Relaxed structures from a DFT study of O on Si's site at the antiphase boundary on (110) in SiC (F-43m)

They can include metastable forms and reference structures, such as a clean host or a free molecule. Learned potentials proposed many of the starting structures, and made any amorphous part.

A guest at one site (C176OSi175), relaxed in r2SCAN:
352
Lattice="6.1609 -8.7129 0 6.1609 8.7129 0 0 0 34.0665" pbc="T T T"
C 6.161 7.673 0.456
Si 4.648 -6.297 0.64
Si 7.674 -6.297 0.64
C 6.161 -5.195 0.655
Si 1.547 -1.998 0.662
Si 4.614 -1.96 0.672
Si 7.708 -1.96 0.672
Si 10.775 -1.998 0.662
C 3.06 -0.88 0.677
C 6.161 -0.875 0.677
C 9.262 -0.88 0.677
Si 4.609 2.381 0.669
Si 7.713 2.381 0.669
C 3.072 3.473 0.676
C 6.161 3.461 0.679
C 9.25 3.473 0.676
O 6.161 -8.046 2.225
Si 3.086 -4.15 2.223
Si 6.161 -4.128 2.222
Si 9.236 -4.15 2.223
C 4.617 -3.049 2.205
C 7.705 -3.049 2.205
Si 2.984 0.199 2.222
Si 6.161 0.212 2.222
Si 9.337 0.199 2.222
C 4.571 1.294 2.206
C 7.751 1.294 2.206
C 1.387 1.375 2.202
C 10.935 1.375 2.202
Si 6.161 4.555 2.223
C 4.619 5.642 2.207
C 7.703 5.642 2.207
Si 4.614 -1.959 3.737
Si 7.708 -1.959 3.737
Si 4.609 2.381 3.741
Si 7.713 2.381 3.741
Si 4.649 -6.298 3.767
Si 7.673 -6.298 3.767
C 6.161 -5.199 3.796
Si 1.546 -1.997 3.751
Si 10.776 -1.997 3.751
C 3.06 -0.882 3.775
C 6.161 -0.877 3.775
C 9.262 -0.882 3.775
C 3.071 3.471 3.777
C 6.161 3.459 3.774
C 9.25 3.471 3.777
C 6.161 7.658 4.013
Si 3.09 -4.153 5.341
Si 9.232 -4.153 5.341
Si 6.161 -4.117 5.342
C 4.616 -3.048 5.257
C 7.706 -3.048 5.257
Si 3.069 0.215 5.33
Si 6.161 0.215 5.331
Si 9.252 0.215 5.33
C 1.529 1.297 5.258
C 4.615 1.291 5.255
C 7.707 1.291 5.255
C 10.792 1.297 5.258
Si 6.161 4.553 5.335
C 4.612 5.622 5.276
C 7.71 5.622 5.276
Si 6.161 -8.509 5.36
Si 4.63 -6.34 6.789
Si 7.692 -6.34 6.789
Si 1.54 -1.988 6.788
Si 4.617 -1.974 6.784
Si 7.705 -1.974 6.784
Si 10.782 -1.988 6.788
Si 4.617 2.369 6.784
Si 7.705 2.369 6.784
C 6.161 -5.233 6.915
C 3.075 -0.885 6.912
C 6.161 -0.885 6.913
C 9.246 -0.885 6.912
C 3.073 3.459 6.92
C 6.161 3.456 6.916
C 9.248 3.459 6.92
C 6.161 7.82 6.949
C 6.161 -4.552 8.402
C 3.077 -0.2 8.4
C 6.161 -0.199 8.4
C 9.245 -0.2 8.4
C 3.078 4.152 8.401
C 6.161 4.152 8.398
C 9.244 4.152 8.401
C 6.161 8.506 8.424
Si 4.62 -3.461 8.53
Si 7.702 -3.461 8.53
Si 1.535 0.89 8.537
Si 4.618 0.891 8.53
Si 7.703 0.891 8.53
Si 10.787 0.89 8.537
Si 4.619 5.246 8.532
Si 7.703 5.246 8.532
Si 6.161 -5.655 9.982
Si 3.078 -1.301 9.98
Si 6.161 -1.3 9.979
Si 9.243 -1.301 9.98
Si 3.079 3.055 9.982
Si 6.161 3.055 9.98
Si 9.242 3.055 9.982
Si 6.161 7.408 9.992
C 4.62 -2.381 10.054
C 7.702 -2.381 10.054
C 1.539 1.975 10.057
C 4.62 1.974 10.054
C 7.702 1.974 10.054
C 10.782 1.975 10.057
C 4.621 6.327 10.057
C 7.701 6.327 10.057
C 6.161 -4.559 11.532
C 3.08 -0.204 11.531
C 6.161 -0.204 11.531
C 9.242 -0.204 11.531
C 3.08 4.152 11.533
C 6.161 4.151 11.532
C 9.242 4.152 11.533
C 6.161 8.508 11.539
Si 4.62 -3.473 11.567
Si 7.701 -3.473 11.567
Si 1.539 0.882 11.57
Si 4.62 0.882 11.567
Si 7.702 0.882 11.567
Si 10.782 0.882 11.57
Si 4.62 5.237 11.569
Si 7.701 5.237 11.569
Si 6.161 -5.653 13.084
C 4.62 -2.384 13.1
C 7.701 -2.384 13.1
Si 3.08 -1.297 13.083
Si 6.161 -1.297 13.083
Si 9.242 -1.297 13.083
C 1.54 1.972 13.101
C 4.62 1.971 13.1
C 7.701 1.971 13.1
C 10.782 1.972 13.101
Si 3.08 3.059 13.084
Si 6.161 3.058 13.084
Si 9.242 3.059 13.084
C 4.621 6.327 13.101
C 7.701 6.327 13.101
Si 6.161 7.415 13.087
C 6.161 -4.562 14.627
Si 4.621 -3.473 14.633
Si 7.701 -3.473 14.633
C 3.08 -0.206 14.626
C 6.161 -0.206 14.626
C 9.242 -0.206 14.626
Si 1.54 0.883 14.634
Si 4.62 0.883 14.633
Si 7.701 0.883 14.633
Si 10.782 0.883 14.634
C 3.08 4.151 14.627
C 6.161 4.15 14.627
C 9.241 4.151 14.627
Si 4.621 5.239 14.634
Si 7.701 5.239 14.634
C 6.161 8.507 14.629
Si 6.161 -5.652 16.17
C 4.621 -2.384 16.169
C 7.701 -2.384 16.169
Si 3.08 -1.296 16.17
Si 6.161 -1.296 16.169
Si 9.242 -1.296 16.17
C 1.54 1.972 16.17
C 4.621 1.972 16.169
C 7.701 1.972 16.169
C 10.782 1.972 16.17
Si 3.08 3.06 16.17
Si 6.161 3.06 16.17
Si 9.241 3.06 16.17
C 4.621 6.328 16.17
C 7.701 6.328 16.17
Si 6.161 7.417 16.171
C 6.161 -4.562 17.713
Si 4.621 -3.473 17.706
Si 7.701 -3.473 17.706
C 3.08 -0.206 17.713
C 6.161 -0.206 17.713
C 9.241 -0.206 17.713
Si 1.54 0.884 17.706
Si 4.621 0.884 17.706
Si 7.701 0.884 17.706
Si 10.782 0.884 17.706
C 3.08 4.151 17.713
C 6.161 4.151 17.713
C 9.241 4.151 17.713
Si 4.621 5.24 17.706
Si 7.701 5.24 17.706
C 6.161 8.507 17.713
C 4.621 -2.384 19.239
C 7.701 -2.384 19.239
C 1.54 1.972 19.239
C 4.621 1.972 19.239
C 7.701 1.972 19.239
C 10.782 1.972 19.239
C 4.621 6.328 19.239
C 7.701 6.328 19.239
Si 6.161 -5.653 19.256
Si 3.08 -1.297 19.256
Si 6.161 -1.297 19.256
Si 9.241 -1.297 19.256
Si 3.08 3.059 19.256
Si 6.161 3.059 19.256
Si 9.241 3.059 19.256
Si 6.161 7.416 19.256
C 6.161 -4.56 20.807
Si 4.621 -3.473 20.771
Si 7.701 -3.473 20.771
C 3.08 -0.204 20.807
C 6.161 -0.204 20.807
C 9.241 -0.204 20.807
Si 1.54 0.883 20.771
Si 4.621 0.883 20.771
Si 7.701 0.883 20.771
Si 10.782 0.883 20.771
C 3.08 4.153 20.807
C 6.161 4.152 20.807
C 9.241 4.153 20.807
Si 4.621 5.239 20.771
Si 7.701 5.239 20.771
C 6.161 8.509 20.807
C 4.621 -2.382 22.284
C 7.701 -2.382 22.284
C 1.54 1.975 22.283
C 4.621 1.975 22.284
C 7.701 1.975 22.284
C 10.782 1.975 22.283
C 4.621 6.331 22.283
C 7.701 6.331 22.283
Si 6.161 -5.656 22.358
Si 3.08 -1.3 22.358
Si 6.161 -1.3 22.358
Si 9.242 -1.3 22.358
Si 3.08 3.056 22.358
Si 6.161 3.056 22.358
Si 9.241 3.056 22.358
Si 6.161 7.412 22.357
Si 4.621 -3.463 23.807
Si 7.701 -3.463 23.807
Si 1.54 0.893 23.807
Si 4.62 0.893 23.808
Si 7.701 0.893 23.808
Si 10.782 0.893 23.807
Si 4.621 5.249 23.807
Si 7.701 5.249 23.807
C 6.161 -4.556 23.937
C 3.08 -0.2 23.938
C 6.161 -0.2 23.938
C 9.242 -0.2 23.938
C 3.08 4.156 23.937
C 6.161 4.156 23.938
C 9.241 4.156 23.937
C 6.161 8.512 23.935
C 6.161 -5.243 25.423
C 3.08 -0.888 25.423
C 6.161 -0.888 25.423
C 9.242 -0.888 25.423
C 3.08 3.468 25.422
C 6.161 3.467 25.423
C 9.242 3.468 25.422
C 6.161 7.825 25.419
Si 4.621 -6.338 25.552
Si 7.701 -6.338 25.552
Si 1.54 -1.982 25.552
Si 4.62 -1.981 25.553
Si 7.701 -1.981 25.553
Si 10.782 -1.982 25.552
Si 4.62 2.374 25.553
Si 7.702 2.374 25.553
Si 6.161 -8.502 26.997
Si 3.081 -4.145 27.002
Si 6.161 -4.143 27.002
Si 9.241 -4.145 27.002
Si 3.079 0.212 27.002
Si 6.161 0.212 27.003
Si 9.242 0.212 27.002
Si 6.161 4.567 27.002
C 4.62 -3.062 27.077
C 7.702 -3.062 27.077
C 1.539 1.294 27.075
C 4.62 1.293 27.077
C 7.702 1.293 27.077
C 10.782 1.294 27.075
C 4.621 5.648 27.075
C 7.701 5.648 27.075
C 6.161 7.826 28.543
Si 4.622 -6.327 28.587
Si 7.7 -6.327 28.587
C 6.161 -5.238 28.553
Si 1.54 -1.974 28.587
Si 4.62 -1.97 28.59
Si 7.702 -1.97 28.59
Si 10.782 -1.974 28.587
C 3.079 -0.885 28.554
C 6.161 -0.884 28.555
C 9.243 -0.885 28.554
Si 4.62 2.384 28.59
Si 7.702 2.384 28.59
C 3.08 3.472 28.553
C 6.161 3.47 28.554
C 9.242 3.472 28.553
Si 6.161 -8.508 30.091
Si 3.082 -4.149 30.105
Si 6.161 -4.142 30.104
Si 9.24 -4.149 30.105
C 4.619 -3.056 30.124
C 7.702 -3.056 30.124
Si 3.076 0.209 30.106
Si 6.161 0.21 30.106
Si 9.245 0.209 30.106
C 1.537 1.297 30.118
C 4.618 1.295 30.123
C 7.703 1.295 30.123
C 10.785 1.297 30.118
Si 6.161 4.561 30.106
C 4.62 5.649 30.12
C 7.702 5.649 30.12
C 6.161 -5.229 31.648
C 3.074 3.468 31.646
C 6.161 3.465 31.649
C 9.247 3.468 31.646
C 6.161 7.826 31.622
Si 4.627 -6.327 31.65
Si 7.695 -6.327 31.65
Si 1.538 -1.978 31.655
Si 4.617 -1.964 31.656
Si 7.705 -1.964 31.656
Si 10.784 -1.978 31.655
C 3.074 -0.88 31.652
C 6.161 -0.878 31.652
C 9.248 -0.88 31.652
Si 4.617 2.381 31.657
Si 7.704 2.381 31.657
Si 6.161 -8.507 33.171
Si 3.089 -4.155 33.188
Si 9.233 -4.155 33.188
Si 6.161 -4.121 33.183
C 4.616 -3.045 33.195
C 7.706 -3.045 33.195
Si 3.069 0.211 33.197
Si 6.161 0.212 33.196
Si 9.253 0.211 33.197
C 1.531 1.303 33.191
C 4.615 1.295 33.198
C 7.707 1.295 33.198
C 10.791 1.303 33.191
Si 6.161 4.55 33.194
C 4.612 5.627 33.183
C 7.71 5.627 33.183

A guest at one site (C176OSi175), relaxed in r2SCAN:
352
Lattice="6.1609 -8.7129 0 6.1609 8.7129 0 0 0 34.0665" pbc="T T T"
O 1.868 2.395 0.34
C 3.061 3.367 0.543
Si 4.593 -6.33 0.686
C 5.943 -5.093 0.686
Si 1.538 -1.968 0.676
Si 4.619 -1.975 0.675
Si 7.702 -1.985 0.666
Si 10.776 -1.978 0.665
C 3.082 -0.88 0.679
C 6.166 -0.893 0.674
C 9.24 -0.889 0.676
Si 4.641 2.344 0.65
Si 7.691 2.378 0.671
C 6.15 3.467 0.671
C 9.21 3.477 0.682
C 6.16 7.836 0.688
Si 6.127 -8.527 2.242
Si 9.175 -4.227 2.177
Si 3.06 -4.149 2.227
Si 6.132 -4.144 2.243
C 7.683 -3.083 2.196
C 4.592 -3.049 2.221
Si 3.075 0.189 2.233
Si 6.153 0.193 2.222
Si 9.227 0.197 2.224
C 4.612 1.28 2.198
C 7.688 1.286 2.205
C 10.761 1.287 2.212
Si 6.141 4.549 2.216
C 4.576 5.6 2.171
C 7.678 5.649 2.207
C 1.517 1.141 2.415
Si 4.602 -6.337 3.743
Si 1.518 -1.984 3.745
Si 7.686 -1.992 3.736
Si 10.742 -2.015 3.73
Si 4.603 2.369 3.732
Si 7.685 2.375 3.738
Si 7.672 -6.338 3.759
C 6.139 -5.247 3.786
Si 4.602 -1.98 3.755
C 3.067 -0.906 3.795
C 6.148 -0.9 3.775
C 9.221 -0.904 3.771
C 3.055 3.447 3.762
C 6.142 3.459 3.771
C 9.224 3.465 3.777
C 6.118 7.785 3.787
C 4.602 1.281 5.249
Si 6.135 -8.524 5.331
Si 3.064 -4.156 5.332
Si 6.142 -4.157 5.337
Si 9.219 -4.165 5.321
C 4.605 -3.076 5.264
C 7.683 -3.078 5.253
Si 3.059 0.2 5.334
Si 6.145 0.2 5.326
Si 9.224 0.197 5.325
C 1.514 1.275 5.281
C 7.685 1.282 5.251
C 10.762 1.28 5.254
Si 6.143 4.552 5.327
C 4.596 5.624 5.252
C 7.682 5.635 5.257
Si 4.604 -6.351 6.78
Si 7.681 -6.351 6.793
Si 1.523 -1.994 6.78
Si 4.605 -1.992 6.784
Si 7.685 -1.994 6.776
Si 10.761 -1.999 6.775
Si 4.604 2.361 6.776
Si 7.686 2.362 6.777
C 6.144 -5.256 6.916
C 3.064 -0.9 6.915
C 6.145 -0.898 6.908
C 9.225 -0.901 6.907
C 3.062 3.451 6.906
C 6.144 3.454 6.908
C 9.226 3.456 6.911
C 6.141 7.807 6.913
C 6.146 -4.566 8.4
C 3.066 -0.211 8.399
C 6.147 -0.21 8.395
C 9.228 -0.212 8.393
C 3.065 4.144 8.392
C 6.147 4.145 8.393
C 9.228 4.146 8.396
C 6.146 8.499 8.396
Si 4.607 -3.472 8.529
Si 7.687 -3.473 8.525
Si 1.525 0.881 8.533
Si 4.607 0.883 8.525
Si 7.688 0.883 8.524
Si 10.768 0.882 8.525
Si 4.606 5.237 8.523
Si 7.688 5.239 8.526
Si 6.149 -5.665 9.978
C 7.69 -2.39 10.049
Si 3.069 -1.309 9.978
Si 6.149 -1.309 9.975
Si 9.23 -1.309 9.974
C 4.609 1.966 10.049
C 7.69 1.966 10.049
C 10.77 1.965 10.05
Si 3.068 3.047 9.975
Si 6.149 3.047 9.974
Si 9.23 3.048 9.976
C 4.609 6.321 10.048
Si 6.149 7.403 9.976
C 4.609 -2.39 10.052
C 1.528 1.966 10.055
C 7.689 6.322 10.05
C 6.151 -4.567 11.529
C 3.071 -0.211 11.529
C 6.152 -0.21 11.527
C 9.232 -0.211 11.526
C 3.071 4.145 11.527
C 6.152 4.145 11.527
C 9.232 4.146 11.528
C 6.151 8.501 11.528
Si 4.611 -3.48 11.565
Si 7.692 -3.48 11.563
Si 1.531 0.876 11.566
Si 4.611 0.876 11.563
Si 7.692 0.876 11.563
Si 10.772 0.876 11.563
Si 4.611 5.232 11.562
Si 7.692 5.232 11.564
Si 6.154 -5.658 13.081
C 4.614 -2.389 13.097
C 7.694 -2.39 13.096
Si 3.074 -1.302 13.081
Si 6.154 -1.302 13.08
Si 9.235 -1.302 13.079
C 1.533 1.967 13.098
C 4.614 1.967 13.096
C 7.695 1.967 13.096
C 10.775 1.967 13.096
Si 3.074 3.055 13.08
Si 6.154 3.055 13.079
Si 9.235 3.055 13.08
C 4.614 6.323 13.095
C 7.694 6.323 13.097
Si 6.154 7.411 13.08
C 6.157 -4.565 14.624
Si 4.616 -3.476 14.631
Si 7.697 -3.476 14.63
C 3.076 -0.209 14.624
C 6.157 -0.209 14.623
C 9.237 -0.209 14.623
Si 1.536 0.881 14.632
Si 4.616 0.881 14.63
Si 7.697 0.881 14.63
Si 10.777 0.881 14.631
C 3.076 4.148 14.623
C 6.157 4.148 14.623
C 9.237 4.148 14.624
Si 4.616 5.237 14.63
Si 7.697 5.237 14.631
C 6.157 8.504 14.624
Si 6.159 -5.654 16.168
C 4.619 -2.386 16.168
C 7.699 -2.386 16.167
Si 3.079 -1.297 16.168
Si 6.159 -1.297 16.167
Si 9.24 -1.297 16.167
C 1.538 1.971 16.168
C 4.619 1.971 16.167
C 7.699 1.971 16.167
C 10.78 1.971 16.168
Si 3.079 3.059 16.167
Si 6.159 3.059 16.167
Si 9.24 3.059 16.168
C 4.619 6.327 16.167
C 7.699 6.327 16.168
Si 6.159 7.416 16.168
C 6.162 -4.562 17.711
Si 4.621 -3.472 17.705
Si 7.702 -3.472 17.704
C 3.081 -0.205 17.712
C 6.162 -0.205 17.711
C 9.242 -0.205 17.711
Si 1.541 0.884 17.705
Si 4.621 0.884 17.704
Si 7.702 0.884 17.704
Si 10.782 0.884 17.705
C 3.081 4.151 17.711
C 6.162 4.151 17.711
C 9.242 4.151 17.711
Si 4.621 5.241 17.704
Si 7.702 5.241 17.705
C 6.162 8.508 17.712
C 4.624 -2.382 19.239
C 7.704 -2.382 19.238
C 1.543 1.974 19.239
C 4.624 1.974 19.238
C 7.704 1.974 19.238
C 10.785 1.974 19.239
C 4.624 6.331 19.238
C 7.704 6.33 19.239
Si 6.164 -5.651 19.255
Si 3.084 -1.295 19.255
Si 6.164 -1.295 19.255
Si 9.245 -1.295 19.255
Si 3.084 3.062 19.255
Si 6.164 3.062 19.255
Si 9.245 3.062 19.255
Si 6.164 7.418 19.256
C 6.167 -4.556 20.807
Si 4.626 -3.47 20.772
Si 7.707 -3.469 20.771
C 3.086 -0.2 20.807
C 6.167 -0.2 20.807
C 9.247 -0.2 20.807
Si 1.546 0.887 20.772
Si 4.626 0.887 20.771
Si 7.707 0.887 20.772
Si 10.787 0.887 20.772
C 3.086 4.157 20.806
C 6.167 4.157 20.807
C 9.247 4.156 20.808
Si 4.626 5.244 20.772
Si 7.707 5.243 20.772
C 6.167 8.513 20.808
C 4.629 -2.377 22.285
C 7.709 -2.376 22.284
C 1.548 1.98 22.285
C 4.629 1.98 22.284
C 7.709 1.98 22.285
C 10.79 1.98 22.285
C 4.629 6.337 22.285
C 7.709 6.337 22.286
Si 6.169 -5.651 22.359
Si 3.089 -1.295 22.36
Si 6.169 -1.295 22.358
Si 9.25 -1.294 22.359
Si 3.089 3.062 22.358
Si 6.169 3.062 22.359
Si 9.249 3.062 22.36
Si 6.169 7.419 22.36
Si 4.631 -3.456 23.809
Si 7.712 -3.456 23.808
Si 1.551 0.901 23.81
Si 4.631 0.901 23.809
Si 7.711 0.901 23.809
Si 10.792 0.901 23.81
Si 4.631 5.258 23.809
Si 7.711 5.257 23.811
C 6.172 -4.549 23.939
C 3.091 -0.193 23.94
C 6.171 -0.193 23.938
C 9.252 -0.193 23.939
C 3.092 4.164 23.937
C 6.171 4.164 23.94
C 9.252 4.163 23.94
C 6.172 8.521 23.941
C 6.174 -5.235 25.426
C 3.094 -0.879 25.426
C 6.174 -0.879 25.424
C 9.255 -0.878 25.426
C 3.095 3.479 25.423
C 6.175 3.479 25.427
C 9.254 3.478 25.428
C 6.175 7.836 25.429
Si 4.634 -6.328 25.557
Si 7.716 -6.327 25.555
Si 1.554 -1.972 25.558
Si 4.634 -1.972 25.555
Si 7.715 -1.972 25.553
Si 10.796 -1.97 25.556
Si 4.635 2.385 25.554
Si 7.714 2.384 25.556
Si 6.178 -8.487 27.01
Si 3.095 -4.134 27.008
Si 6.176 -4.133 27.005
Si 9.259 -4.131 27
Si 3.096 0.223 27.006
Si 6.176 0.222 27.004
Si 9.257 0.224 27.006
Si 6.177 4.58 27.007
C 4.635 -3.053 27.08
C 7.717 -3.052 27.077
C 1.558 1.307 27.081
C 4.637 1.304 27.078
C 7.716 1.304 27.081
C 10.797 1.306 27.084
C 4.638 5.664 27.082
C 7.716 5.662 27.084
C 3.104 3.489 28.549
Si 4.637 -6.315 28.597
Si 7.721 -6.31 28.591
C 6.178 -5.228 28.558
Si 1.558 -1.958 28.598
Si 4.637 -1.961 28.592
Si 7.72 -1.959 28.589
Si 10.805 -1.952 28.594
C 3.098 -0.872 28.559
C 6.178 -0.875 28.554
C 9.26 -0.872 28.558
Si 4.64 2.397 28.59
Si 7.718 2.396 28.595
C 6.179 3.485 28.56
C 9.257 3.484 28.561
C 6.182 7.847 28.567
Si 6.184 -8.481 30.122
Si 3.097 -4.136 30.116
Si 6.179 -4.134 30.109
Si 9.272 -4.122 30.092
C 4.637 -3.049 30.125
C 7.724 -3.049 30.119
Si 3.099 0.223 30.109
Si 6.181 0.215 30.107
Si 9.261 0.22 30.112
C 1.562 1.315 30.128
C 4.641 1.304 30.12
C 7.719 1.305 30.127
C 10.8 1.31 30.133
Si 6.183 4.58 30.113
C 4.653 5.683 30.131
C 7.719 5.67 30.135
Si 7.736 -6.284 31.64
C 6.183 -0.882 31.646
C 3.114 3.496 31.616
Si 4.64 -6.316 31.669
C 6.18 -5.225 31.654
Si 1.559 -1.953 31.673
Si 4.633 -1.96 31.657
Si 7.722 -1.967 31.655
Si 10.814 -1.94 31.673
C 3.096 -0.865 31.653
C 9.263 -0.872 31.656
Si 4.647 2.389 31.651
Si 7.72 2.389 31.663
C 6.181 3.481 31.652
C 9.257 3.482 31.659
C 6.207 7.888 31.691
Si 9.25 -4.141 33.15
Si 3.083 -4.142 33.205
Si 6.16 -4.135 33.194
C 7.71 -3.062 33.189
C 4.615 -3.041 33.189
Si 3.134 0.208 33.205
Si 6.193 0.195 33.192
Si 9.263 0.21 33.204
C 4.667 1.281 33.181
C 7.722 1.295 33.198
C 10.8 1.313 33.212
C 1.678 1.409 33.223
Si 6.168 4.566 33.198
C 4.632 5.658 33.193
C 7.704 5.661 33.202
Si 6.211 -8.431 33.264
